Relaxed structures from a DFT study of an O vacancy holding one H in amorphous In-Ga oxide (In:Ga = 2:1)

They can include metastable forms and reference structures, such as a clean host or a free molecule. Learned potentials proposed many of the starting structures, and made any amorphous part.

A periodic cell (Ga24HIn48O107, charge +1), relaxed in r2SCAN:
180
Lattice="13.109 0 0 0 13.109 0 0 0 13.109" pbc="T T T"
O 8.18 8.397 0.041
O 6.363 0.957 0.117
In 10.476 1.155 0.107
O 5.696 6.717 0.125
In 3.781 10.171 0.238
O 1.655 9.834 0.253
In 0.328 11.415 0.426
O 8.924 12.681 0.483
In 4.343 0.833 0.588
O 0.98 5.018 0.577
O 8.783 2.197 0.782
O 4.234 2.984 0.762
O 7.088 4.261 0.819
Ga 10.561 9.178 0.944
O 1.032 2.132 1.002
O 11.397 7.5 0.998
O 3.542 12.083 0.959
O 10.816 4.678 1.081
In 7.14 9.994 1.064
In 0.529 7.19 1.414
In 12.725 3.799 1.537
In 2.711 4.5 1.648
O 11.93 10.3 1.632
O 5.104 9.345 1.735
In 9 3.995 1.797
O 9.179 10.15 1.817
In 7.522 0.545 1.862
Ga 5.689 3.669 1.893
In 4.68 7.212 1.876
O 2.598 6.778 1.97
O 6.432 11.774 2.015
In 10.395 11.942 2.004
O 8.799 6.127 2.119
O 11.295 0.712 2.166
O 0.944 12.332 2.206
O 4.575 5.038 2.446
Ga 10.761 6.444 2.504
H 6.599 7.53 2.649
Ga 2.731 12.406 2.6
In 0.26 1.169 2.67
O 12.633 5.796 2.672
O 3.688 0.881 2.791
O 6.305 2.222 2.954
O 0.763 8.546 2.988
O 1.631 3.603 3.168
O 10.337 8.265 3.289
O 8.877 0.077 3.43
O 12.094 2.921 3.356
Ga 7.555 6.532 3.471
O 9.207 3.214 3.628
In 5.475 10.818 3.639
In 12.524 9.907 3.686
O 3.359 11.107 3.74
O 6.629 4.947 3.791
Ga 9.372 9.824 3.77
In 10.423 1.612 3.975
In 2.2 7.4 3.951
O 10.767 11.079 4.002
O 4.288 7.121 4.189
O 7.622 10.41 4.167
O 10.642 5.764 4.3
O 1.089 0.996 4.529
In 4.892 1.268 4.473
In 12.522 4.705 4.515
Ga 4.838 5.321 4.47
Ga 2.138 2.689 4.716
In 7.504 3.244 4.678
O 0.598 11.291 4.87
O 3.794 3.898 4.955
O 5.834 12.558 4.963
O 7.813 7.188 5.152
Ga 2.315 10.715 5.228
In 8.003 12.424 5.248
O 1.099 6.236 5.278
In 10.322 7.501 5.342
O 2.412 8.868 5.513
O 5.268 9.693 5.539
O 11.552 0.922 5.604
O 12.1 8.795 5.569
O 9.428 9.374 5.686
Ga 0.08 12.933 5.742
O 0.887 3.586 5.829
O 8.778 1.48 5.861
O 3.323 1.652 5.88
O 6.059 2.381 5.89
In 7.365 9.272 6.022
O 11.38 3.905 6.186
O 5.307 5.838 6.271
O 7.97 4.483 6.363
In 4.441 7.911 6.386
In 0.71 8.066 6.589
In 11.045 10.466 6.577
O 2.993 11.604 6.686
O 9.58 11.993 6.672
Ga 7.096 6.129 6.75
Ga 1.28 5.082 6.867
Ga 10.13 0.6 6.983
In 4.267 3.373 7.009
O 7.167 11.22 6.981
In 5.116 11.533 6.975
In 12.564 2.493 7.077
In 9.877 4.733 7.22
O 9.6 6.857 7.175
O 12.321 11.969 7.166
O 0.814 0.857 7.253
O 6.551 7.937 7.413
In 7.504 2.364 7.502
O 0.13 6.365 7.602
In 2.861 0.475 7.659
O 2.926 4.954 7.66
O 0.732 9.706 7.806
O 4.94 0.316 8.015
O 3.102 7.774 8.006
O 11.205 1.363 8.318
O 8.55 0.653 8.372
O 10.755 9.358 8.353
O 5.834 3.255 8.463
O 0.395 3.858 8.496
O 4.577 10.221 8.563
O 3.131 2.33 8.745
O 8.912 3.448 8.679
In 2.548 10.135 8.71
O 7.139 5.849 8.752
Ga 10.288 7.589 8.767
In 8.074 11.732 8.806
In 12.977 12.946 8.946
Ga 3.069 6.228 9.005
O 10.651 5.533 9.066
Ga 7.021 7.804 9.244
O 2.11 12.277 9.322
Ga 1.558 2.842 9.509
In 12.724 5.645 9.466
In 12.571 9.563 9.467
O 7.478 9.747 9.494
Ga 6.01 4.622 9.765
In 5.402 1.14 9.916
In 9.627 1.843 9.861
O 8.824 7.575 9.975
O 11.861 7.641 9.971
O 0.461 1.477 10.095
O 4.474 5.661 10.129
O 6.381 12.313 10.109
In 8.918 5.219 10.183
O 1.619 6.094 10.165
O 12.171 11.468 10.167
O 1.373 9.47 10.366
In 5.552 10.283 10.426
O 5.78 8.05 10.613
O 7.697 1.407 10.849
O 9.167 11.48 10.757
O 5.534 3.038 10.986
Ga 2.711 12.494 11.103
O 10.702 0.711 11.169
O 1.756 3.46 11.304
O 7.162 4.992 11.29
In 8.635 9.4 11.301
Ga 10.866 11.978 11.322
O 9.558 3.439 11.364
O 3.81 11.013 11.406
O 3.811 0.9 11.5
O 12.348 5.226 11.528
Ga 4.657 6.879 11.695
In 3.777 3.527 11.83
Ga 1.398 5.46 11.925
Ga 1.768 8.67 11.907
In 7.546 12.646 11.91
In 11.436 7.245 11.98
O 9.704 5.974 12.108
In 0.54 1.677 12.156
In 7.409 2.908 12.244
O 10.639 9.296 12.165
O 6.845 10.632 12.22
O 1.248 12.773 12.188
Ga 10.898 4.299 12.31
O 3.535 8.268 12.259
O 0.601 7.336 12.424
O 3.288 5.448 12.507
O 11.878 2.705 12.839
O 11.543 12.231 13.037
In 7.749 6.356 13.052

A periodic cell (Ga24HIn48O107, charge +1), relaxed in HSE06:
180
Lattice="13.109 0 0 0 13.109 0 0 0 13.109" pbc="T T T"
O 8.115 8.381 0.021
O 6.375 0.933 0.133
In 10.481 1.146 0.105
O 5.679 6.684 0.126
O 1.654 9.863 0.245
In 3.774 10.163 0.241
In 0.34 11.444 0.43
O 8.938 12.685 0.5
In 4.36 0.823 0.569
O 0.983 4.989 0.581
O 4.231 2.969 0.743
O 8.79 2.198 0.754
O 7.089 4.245 0.811
O 0.985 2.13 0.993
O 10.799 4.638 1.042
O 11.391 7.49 1.012
Ga 10.59 9.182 0.96
O 3.572 12.079 0.951
In 7.129 9.977 1.063
In 0.515 7.146 1.435
In 12.696 3.784 1.507
O 11.944 10.318 1.634
In 2.704 4.488 1.665
O 5.098 9.322 1.708
In 8.997 3.981 1.787
O 9.183 10.135 1.807
In 7.528 0.533 1.868
Ga 5.682 3.652 1.879
In 4.667 7.196 1.873
O 2.584 6.757 1.985
O 6.456 11.746 2.038
In 10.396 11.936 1.998
O 8.806 6.103 2.139
O 11.303 0.697 2.162
O 0.979 12.36 2.193
O 4.57 5.013 2.445
Ga 10.742 6.456 2.527
H 6.604 7.526 2.639
Ga 2.764 12.402 2.587
In 0.272 1.179 2.674
O 12.601 5.754 2.66
O 3.732 0.862 2.787
O 6.311 2.226 2.951
O 0.735 8.517 2.993
O 1.661 3.552 3.164
O 12.087 2.921 3.336
O 10.316 8.261 3.298
O 8.873 0.088 3.434
Ga 7.556 6.533 3.48
O 9.193 3.189 3.611
In 12.539 9.922 3.688
In 5.494 10.831 3.663
O 3.381 11.104 3.734
O 6.619 4.96 3.808
Ga 9.374 9.83 3.769
In 10.425 1.604 3.955
In 2.2 7.412 3.954
O 10.773 11.073 3.973
O 4.277 7.126 4.158
O 7.633 10.423 4.189
O 10.658 5.788 4.323
O 1.071 1.01 4.536
In 4.91 1.264 4.473
In 12.493 4.685 4.512
Ga 4.834 5.335 4.48
Ga 2.137 2.694 4.734
In 7.506 3.266 4.679
O 0.618 11.3 4.856
O 3.777 3.94 5.005
O 5.851 12.566 4.976
O 7.825 7.207 5.151
Ga 2.334 10.726 5.226
O 1.089 6.259 5.274
In 10.321 7.521 5.35
In 8.007 12.436 5.253
O 2.409 8.875 5.515
O 11.541 0.935 5.593
O 12.096 8.823 5.563
O 5.283 9.697 5.555
O 9.434 9.388 5.689
Ga 0.072 12.943 5.734
O 0.875 3.606 5.827
O 8.759 1.488 5.874
O 3.335 1.653 5.865
O 6.063 2.394 5.875
In 7.378 9.292 6.034
O 11.381 3.915 6.205
O 5.316 5.914 6.255
O 7.975 4.51 6.355
In 4.454 7.927 6.393
In 0.69 8.084 6.57
In 11.034 10.478 6.588
O 9.588 12.013 6.637
Ga 7.103 6.155 6.746
O 3.025 11.631 6.662
Ga 1.288 5.107 6.848
Ga 10.119 0.618 6.969
In 4.243 3.363 7.021
O 7.172 11.233 7.005
In 5.124 11.541 7.002
In 12.56 2.502 7.088
O 12.333 11.965 7.149
O 0.809 0.861 7.249
In 9.873 4.738 7.223
O 9.637 6.857 7.175
O 6.588 7.96 7.422
In 7.49 2.371 7.495
O 0.173 6.39 7.621
In 2.86 0.472 7.653
O 2.92 4.967 7.664
O 0.759 9.684 7.826
O 4.931 0.319 8.049
O 3.155 7.788 8.033
O 11.192 1.366 8.304
O 10.792 9.343 8.34
O 8.53 0.65 8.374
O 5.827 3.29 8.435
O 0.376 3.86 8.507
O 4.57 10.255 8.59
O 3.093 2.332 8.703
O 8.903 3.444 8.659
In 2.557 10.102 8.744
O 7.141 5.863 8.756
Ga 10.295 7.59 8.774
In 8.046 11.745 8.838
In 12.992 12.935 8.928
Ga 3.063 6.233 9.009
O 10.647 5.534 9.07
Ga 7.027 7.816 9.252
O 2.11 12.261 9.316
Ga 1.543 2.838 9.503
In 12.723 5.654 9.464
In 12.582 9.553 9.468
O 7.477 9.758 9.521
In 9.608 1.842 9.844
Ga 6.005 4.632 9.751
In 5.408 1.11 9.95
O 8.827 7.589 9.971
O 11.855 7.643 9.992
O 0.458 1.462 10.089
O 4.474 5.671 10.136
O 12.16 11.466 10.136
O 6.387 12.307 10.137
In 8.912 5.228 10.175
O 1.614 6.08 10.174
O 1.366 9.451 10.382
In 5.559 10.283 10.444
O 5.778 8.06 10.616
O 9.171 11.467 10.765
O 7.682 1.398 10.859
O 5.517 3.027 10.969
Ga 2.717 12.473 11.096
O 10.647 0.708 11.168
O 1.779 3.436 11.297
O 9.548 3.444 11.328
O 7.161 4.971 11.276
In 8.628 9.397 11.32
Ga 10.871 11.989 11.301
O 3.81 10.988 11.409
O 3.837 0.854 11.492
O 12.333 5.232 11.525
Ga 4.654 6.893 11.695
In 3.788 3.558 11.831
Ga 1.398 5.464 11.936
Ga 1.753 8.666 11.933
In 7.566 12.643 11.927
In 11.414 7.227 11.993
In 0.55 1.676 12.144
O 9.679 5.97 12.103
In 7.418 2.91 12.229
O 10.615 9.259 12.188
O 6.86 10.647 12.235
O 1.264 12.783 12.185
Ga 10.889 4.279 12.283
O 3.521 8.263 12.268
O 3.276 5.447 12.507
O 0.599 7.326 12.456
O 11.873 2.683 12.796
In 7.73 6.345 13.043
O 11.557 12.229 13.011

A periodic cell (Ga24In48O108), relaxed in r2SCAN:
180
Lattice="13.109 0 0 0 13.109 0 0 0 13.109" pbc="T T T"
O 8.332 8.336 0.019
In 10.455 1.146 0.101
O 5.689 6.75 0.089
O 6.33 0.914 0.15
O 1.594 9.809 0.221
In 3.697 10.213 0.205
In 0.291 11.399 0.423
O 8.919 12.681 0.492
In 4.301 0.867 0.6
O 0.988 5.023 0.574
O 8.765 2.181 0.791
O 4.237 3.017 0.753
O 7.102 4.265 0.813
Ga 10.495 9.153 0.908
O 3.454 12.139 0.934
O 1.019 2.084 1.011
O 11.393 7.502 0.993
O 10.854 4.64 1.076
In 7.07 9.707 1.175
In 0.539 7.208 1.402
In 12.765 3.783 1.544
In 2.744 4.591 1.64
O 11.886 10.282 1.62
O 4.867 9.443 1.716
In 9.027 3.975 1.794
O 9.148 10.129 1.825
In 7.486 0.475 1.882
Ga 5.692 3.692 1.882
In 4.78 7.301 1.922
O 2.635 6.824 1.959
O 6.453 11.675 2.009
In 10.361 11.916 1.998
O 8.856 6.083 2.119
O 11.26 0.693 2.173
O 0.909 12.295 2.219
O 4.609 5.08 2.442
Ga 10.776 6.441 2.505
O 6.749 7.899 2.518
Ga 2.704 12.427 2.606
In 0.212 1.129 2.67
O 12.646 5.806 2.664
O 3.674 0.901 2.798
O 6.295 2.251 2.957
O 0.759 8.561 2.979
O 1.64 3.652 3.14
O 10.3 8.238 3.308
O 8.854 0.078 3.442
O 12.093 2.906 3.355
Ga 7.635 6.624 3.459
O 9.208 3.217 3.64
In 5.462 10.796 3.631
In 12.512 9.916 3.67
O 6.662 5.034 3.779
Ga 9.35 9.813 3.771
O 3.351 11.165 3.771
In 2.208 7.422 3.937
In 10.398 1.601 3.984
O 10.754 11.069 4.004
O 7.636 10.461 4.226
O 10.67 5.76 4.31
O 4.274 7.12 4.258
O 1.102 0.999 4.509
In 4.892 1.275 4.473
In 12.53 4.7 4.503
Ga 4.863 5.332 4.461
Ga 2.147 2.703 4.677
In 7.483 3.298 4.652
O 3.818 3.889 4.915
O 0.585 11.298 4.874
O 5.82 12.562 4.974
O 7.837 7.175 5.199
Ga 2.304 10.732 5.236
O 1.109 6.247 5.266
In 7.99 12.417 5.267
In 10.332 7.495 5.353
O 2.401 8.887 5.505
O 5.258 9.699 5.548
O 11.558 0.916 5.596
O 12.106 8.801 5.558
O 9.43 9.361 5.698
Ga 0.081 12.936 5.741
O 0.894 3.588 5.807
O 8.795 1.472 5.874
O 3.325 1.669 5.882
O 6.07 2.393 5.876
In 7.361 9.265 6.022
O 11.383 3.895 6.183
O 5.316 5.777 6.291
O 7.984 4.465 6.37
In 4.443 7.896 6.383
In 0.713 8.068 6.579
In 11.041 10.466 6.568
Ga 7.102 6.116 6.743
O 2.981 11.609 6.708
O 9.577 11.988 6.676
Ga 1.277 5.087 6.846
Ga 10.132 0.588 6.985
In 4.284 3.404 6.989
O 7.158 11.212 7.011
In 5.108 11.521 6.983
In 12.567 2.487 7.067
O 0.815 0.857 7.245
In 9.887 4.711 7.234
O 9.638 6.834 7.186
O 12.315 11.971 7.167
O 6.531 7.928 7.41
In 7.507 2.363 7.485
O 2.92 4.956 7.639
O 0.119 6.361 7.584
In 2.87 0.497 7.662
O 0.725 9.706 7.798
O 4.947 0.302 8.047
O 3.095 7.762 7.992
O 11.197 1.36 8.316
O 10.749 9.352 8.347
O 8.521 0.637 8.383
O 5.839 3.253 8.456
O 0.397 3.855 8.481
O 4.565 10.218 8.584
O 3.125 2.348 8.737
O 8.905 3.428 8.691
O 7.151 5.84 8.744
In 2.535 10.162 8.706
Ga 10.294 7.58 8.771
In 8.042 11.722 8.843
In 12.964 12.952 8.945
Ga 3.072 6.219 8.994
O 10.656 5.497 9.081
Ga 7.028 7.787 9.236
O 2.092 12.297 9.315
Ga 1.555 2.844 9.505
In 12.726 5.637 9.452
In 12.553 9.566 9.457
O 7.473 9.726 9.505
Ga 6.021 4.611 9.76
In 9.594 1.812 9.871
In 5.431 1.107 9.953
O 8.832 7.557 9.972
O 11.864 7.627 9.962
O 0.455 1.482 10.089
O 4.468 5.628 10.118
O 12.139 11.47 10.15
In 8.923 5.204 10.196
O 1.618 6.088 10.15
O 6.359 12.258 10.171
O 1.345 9.495 10.351
In 5.534 10.223 10.463
O 5.771 8.017 10.585
O 9.139 11.467 10.783
O 7.674 1.343 10.891
O 5.541 3.019 10.991
Ga 2.689 12.516 11.096
O 10.699 0.695 11.162
O 1.75 3.456 11.302
O 7.164 4.971 11.286
In 8.634 9.383 11.309
Ga 10.847 11.96 11.326
O 9.552 3.405 11.378
O 3.79 11.041 11.388
O 3.786 0.921 11.501
O 12.365 5.201 11.516
Ga 4.631 6.872 11.687
In 3.778 3.534 11.81
Ga 1.377 5.445 11.911
Ga 1.741 8.651 11.867
In 11.429 7.234 11.976
In 7.493 12.552 11.987
O 9.725 5.935 12.108
O 3.515 8.295 12.148
O 10.676 9.312 12.129
In 0.528 1.661 12.154
O 1.207 12.753 12.165
In 7.415 2.886 12.251
Ga 10.91 4.277 12.308
O 6.831 10.507 12.296
O 0.587 7.319 12.406
O 3.277 5.453 12.491
O 11.881 2.677 12.832
O 11.523 12.231 13.037
In 7.741 6.341 13.097

A periodic cell (Ga24In48O108), relaxed in HSE06:
180
Lattice="13.109 0 0 0 13.109 0 0 0 13.109" pbc="T T T"
In 10.46 1.135 0.098
O 5.652 6.693 0.086
O 6.347 0.885 0.169
O 1.595 9.847 0.21
In 3.694 10.208 0.202
In 0.31 11.438 0.426
O 8.931 12.68 0.511
In 4.323 0.86 0.581
O 0.985 5 0.583
O 4.241 3.003 0.735
O 8.775 2.189 0.754
O 7.108 4.259 0.807
Ga 10.565 9.175 0.93
O 3.491 12.136 0.923
O 0.972 2.096 1.004
O 10.836 4.585 1.016
O 11.387 7.495 1.016
In 7.062 9.687 1.171
In 0.521 7.153 1.426
In 12.727 3.77 1.511
O 11.917 10.314 1.632
In 2.732 4.579 1.66
O 4.869 9.416 1.682
In 9.031 3.969 1.781
O 9.169 10.098 1.812
In 7.49 0.454 1.889
Ga 5.688 3.682 1.87
In 4.771 7.285 1.915
O 2.618 6.801 1.978
O 6.479 11.64 2.036
In 10.361 11.913 1.999
O 11.27 0.68 2.169
O 8.883 6.062 2.166
O 0.951 12.335 2.201
O 4.599 5.055 2.446
O 6.737 7.872 2.505
Ga 10.76 6.475 2.56
Ga 2.743 12.424 2.59
In 0.225 1.145 2.673
O 12.598 5.761 2.655
O 3.721 0.884 2.792
O 6.3 2.258 2.953
O 0.721 8.525 2.984
O 1.665 3.613 3.143
O 12.083 2.906 3.334
O 10.318 8.248 3.34
O 8.85 0.084 3.445
Ga 7.631 6.625 3.468
O 9.192 3.193 3.619
In 12.524 9.924 3.684
In 5.481 10.805 3.656
O 6.649 5.048 3.796
Ga 9.358 9.819 3.774
O 3.373 11.159 3.761
In 2.206 7.439 3.94
In 10.398 1.594 3.966
O 10.759 11.068 3.979
O 4.258 7.128 4.242
O 7.652 10.466 4.245
O 10.699 5.794 4.365
O 1.083 1.02 4.516
In 4.913 1.271 4.472
In 12.505 4.674 4.503
Ga 4.856 5.348 4.473
In 7.483 3.322 4.647
Ga 2.147 2.71 4.697
O 0.604 11.314 4.856
O 3.799 3.933 4.971
O 5.841 12.569 4.982
O 7.853 7.199 5.197
Ga 2.321 10.748 5.231
O 1.105 6.273 5.265
In 7.997 12.425 5.273
In 10.34 7.524 5.384
O 2.392 8.903 5.499
O 11.547 0.922 5.582
O 12.109 8.833 5.572
O 5.275 9.702 5.561
O 9.44 9.381 5.709
Ga 0.074 12.949 5.73
O 0.88 3.609 5.809
O 8.78 1.472 5.881
O 3.338 1.667 5.863
O 6.077 2.406 5.858
In 7.376 9.283 6.037
O 11.379 3.887 6.198
O 5.329 5.854 6.278
O 7.99 4.491 6.358
In 4.458 7.903 6.38
In 0.709 8.087 6.571
In 11.034 10.479 6.591
Ga 7.113 6.142 6.739
O 3.012 11.635 6.684
O 9.585 12.005 6.653
Ga 1.289 5.115 6.824
Ga 10.127 0.604 6.969
In 4.258 3.39 7.003
O 7.161 11.223 7.032
In 5.115 11.525 7.011
In 12.567 2.496 7.086
O 0.811 0.862 7.239
In 9.885 4.718 7.228
O 9.658 6.836 7.196
O 12.329 11.97 7.15
O 6.567 7.95 7.42
In 7.496 2.372 7.473
O 2.914 4.964 7.646
O 0.16 6.385 7.602
In 2.87 0.492 7.653
O 0.749 9.692 7.823
O 3.135 7.769 7.999
O 4.937 0.303 8.079
O 11.186 1.357 8.303
O 10.782 9.336 8.342
O 8.497 0.636 8.384
O 5.833 3.286 8.426
O 0.376 3.855 8.496
O 4.556 10.246 8.608
O 3.091 2.348 8.693
O 8.899 3.425 8.663
O 7.151 5.852 8.749
In 2.541 10.138 8.741
Ga 10.295 7.581 8.785
In 8.017 11.734 8.87
In 12.981 12.939 8.927
Ga 3.063 6.226 8.995
O 10.655 5.496 9.079
Ga 7.028 7.8 9.245
O 2.094 12.284 9.309
In 12.725 5.646 9.449
Ga 1.542 2.84 9.498
In 12.563 9.552 9.463
O 7.47 9.736 9.53
Ga 6.011 4.62 9.744
In 9.573 1.809 9.849
In 5.439 1.082 9.982
O 8.828 7.569 9.969
O 11.852 7.626 9.988
O 0.456 1.465 10.079
O 4.464 5.642 10.122
O 12.132 11.467 10.122
In 8.916 5.21 10.179
O 1.612 6.078 10.158
O 6.366 12.253 10.193
O 1.338 9.47 10.365
In 5.54 10.228 10.477
O 5.763 8.029 10.588
O 9.142 11.45 10.789
O 7.651 1.338 10.896
O 5.524 3.016 10.972
Ga 2.7 12.501 11.089
O 10.636 0.688 11.158
O 1.772 3.431 11.295
O 9.542 3.408 11.328
O 7.165 4.949 11.268
In 8.619 9.38 11.329
Ga 10.849 11.971 11.303
O 3.787 11.018 11.385
O 3.817 0.88 11.491
O 12.357 5.202 11.51
Ga 4.616 6.885 11.683
In 3.788 3.564 11.813
Ga 1.37 5.446 11.92
Ga 1.721 8.649 11.897
In 11.401 7.209 11.996
In 7.512 12.55 12
In 0.543 1.666 12.141
O 9.702 5.923 12.095
In 7.429 2.89 12.234
O 3.493 8.288 12.156
O 10.646 9.267 12.159
O 1.23 12.773 12.165
Ga 10.902 4.248 12.267
O 6.838 10.531 12.309
O 0.576 7.312 12.441
O 3.253 5.448 12.489
O 11.877 2.645 12.774
O 11.535 12.224 13.01
In 7.704 6.319 13.061
O 8.22 8.306 13.084

A periodic cell (Ga24HIn48O107, charge -1), relaxed in r2SCAN:
180
Lattice="13.109 0 0 0 13.109 0 0 0 13.109" pbc="T T T"
O 5.715 6.711 0.043
O 6.379 0.986 0.119
In 10.483 1.143 0.147
In 3.821 10.177 0.224
O 1.679 9.861 0.257
In 0.337 11.44 0.445
O 8.929 12.704 0.484
In 4.366 0.883 0.62
O 1.042 5.046 0.59
O 8.819 2.245 0.826
O 4.239 3.027 0.809
O 7.085 4.268 0.833
O 11.444 7.549 0.943
Ga 10.648 9.247 0.871
O 3.587 12.106 0.946
O 1.04 2.168 1.012
In 7.173 10.002 1.05
O 10.822 4.717 1.096
In 0.636 7.221 1.419
In 12.742 3.837 1.529
O 11.968 10.346 1.648
In 2.722 4.528 1.722
O 5.154 9.427 1.722
O 9.238 10.151 1.751
In 7.546 0.589 1.871
In 8.988 4.073 1.856
Ga 5.741 3.733 2.006
O 2.744 6.847 2.011
In 4.989 7.196 1.976
O 6.495 11.814 2.003
O 8.779 6.196 2.09
In 10.358 11.938 2.124
O 11.317 0.683 2.193
O 0.977 12.388 2.186
O 4.535 5.019 2.532
Ga 10.793 6.487 2.466
O 12.671 5.833 2.638
Ga 2.754 12.422 2.579
In 0.267 1.196 2.68
O 3.674 0.911 2.797
O 6.319 2.188 2.963
O 0.819 8.558 3.008
O 1.563 3.649 3.209
H 8.065 8.416 3.162
O 12.08 2.927 3.335
Ga 7.335 6.793 3.344
O 10.647 8.284 3.298
O 8.909 0.086 3.432
O 9.202 3.199 3.642
In 5.498 10.873 3.613
O 6.639 4.893 3.713
Ga 9.234 9.613 3.687
In 12.429 9.774 3.694
O 3.357 11.139 3.742
In 10.426 1.622 3.99
In 2.258 7.403 3.98
O 10.663 10.948 4.052
O 7.611 10.542 4.242
O 10.664 5.732 4.25
O 1.091 0.998 4.543
In 4.871 1.325 4.488
In 12.574 4.706 4.477
Ga 4.865 5.219 4.535
O 4.192 6.968 4.65
Ga 2.148 2.669 4.729
In 7.497 3.263 4.688
O 3.857 3.687 4.822
O 0.534 11.281 4.839
O 5.799 12.596 4.973
O 7.539 7.085 5.206
Ga 2.265 10.757 5.201
O 1.081 6.233 5.275
In 10.429 7.45 5.33
In 7.991 12.413 5.255
O 2.382 8.923 5.523
O 5.233 9.736 5.511
O 11.556 0.9 5.602
O 9.366 9.227 5.64
O 12.126 8.763 5.652
Ga 0.058 12.899 5.745
O 0.903 3.568 5.841
O 8.824 1.428 5.871
O 3.318 1.628 5.948
O 6.112 2.319 5.924
In 7.299 9.192 5.983
O 11.412 3.9 6.162
O 8.038 4.403 6.391
O 5.365 5.277 6.38
In 4.338 8.078 6.486
In 10.972 10.436 6.506
Ga 7.02 6.006 6.736
In 0.763 8.06 6.658
O 2.942 11.615 6.689
O 9.531 11.95 6.727
Ga 1.264 5.079 6.855
In 5.087 11.547 6.935
Ga 10.154 0.546 6.998
In 4.353 3.382 7
O 7.126 11.165 6.991
In 12.573 2.481 7.068
O 9.647 6.827 7.139
In 9.921 4.718 7.222
O 12.25 11.954 7.161
O 0.792 0.826 7.259
O 6.368 7.864 7.406
In 7.572 2.357 7.5
O 2.9 4.902 7.643
O 0.096 6.341 7.595
In 2.849 0.49 7.687
O 0.715 9.74 7.821
O 4.909 0.266 8.049
O 2.958 7.724 7.999
O 11.219 1.348 8.324
O 10.711 9.361 8.332
O 8.576 0.641 8.396
O 0.381 3.836 8.512
O 4.525 10.162 8.507
O 5.888 3.123 8.55
O 8.97 3.435 8.696
O 7.147 5.808 8.735
Ga 10.282 7.581 8.739
In 2.498 10.232 8.749
O 3.15 2.33 8.793
In 8.065 11.716 8.779
In 12.928 12.967 8.945
Ga 3.061 6.17 8.985
O 10.659 5.533 9.072
Ga 6.979 7.766 9.211
In 12.519 9.591 9.448
O 2.091 12.316 9.352
Ga 1.568 2.846 9.528
In 12.723 5.628 9.471
O 7.46 9.728 9.459
Ga 6.022 4.577 9.787
In 5.416 1.183 9.9
In 9.629 1.833 9.89
O 8.804 7.562 9.928
O 11.863 7.644 9.946
O 0.456 1.484 10.108
O 4.497 5.654 10.067
O 1.611 6.066 10.145
O 6.381 12.319 10.097
In 8.927 5.209 10.18
O 12.136 11.489 10.158
O 1.312 9.525 10.381
In 5.536 10.283 10.383
O 5.746 8.057 10.562
O 9.152 11.478 10.752
O 7.697 1.419 10.866
O 5.526 3.056 11.046
Ga 2.724 12.536 11.13
O 10.707 0.712 11.194
O 1.754 3.465 11.327
O 7.186 4.975 11.283
In 8.626 9.395 11.257
Ga 10.848 11.972 11.346
O 9.57 3.442 11.381
O 3.799 11.03 11.373
O 3.824 0.927 11.523
O 12.361 5.232 11.547
Ga 4.636 6.884 11.671
In 3.771 3.533 11.889
Ga 1.423 5.485 11.924
Ga 1.775 8.715 11.896
In 7.529 12.648 11.913
In 11.462 7.253 11.96
O 9.722 5.991 12.089
O 10.674 9.333 12.096
In 0.534 1.696 12.17
O 3.546 8.325 12.172
O 6.815 10.641 12.205
O 1.255 12.8 12.207
In 7.412 2.91 12.284
Ga 10.889 4.316 12.332
O 3.304 5.499 12.44
O 0.646 7.348 12.419
O 11.874 2.717 12.865
O 11.548 12.23 13.04
In 7.767 6.37 13.072
O 8.184 8.419 13.082
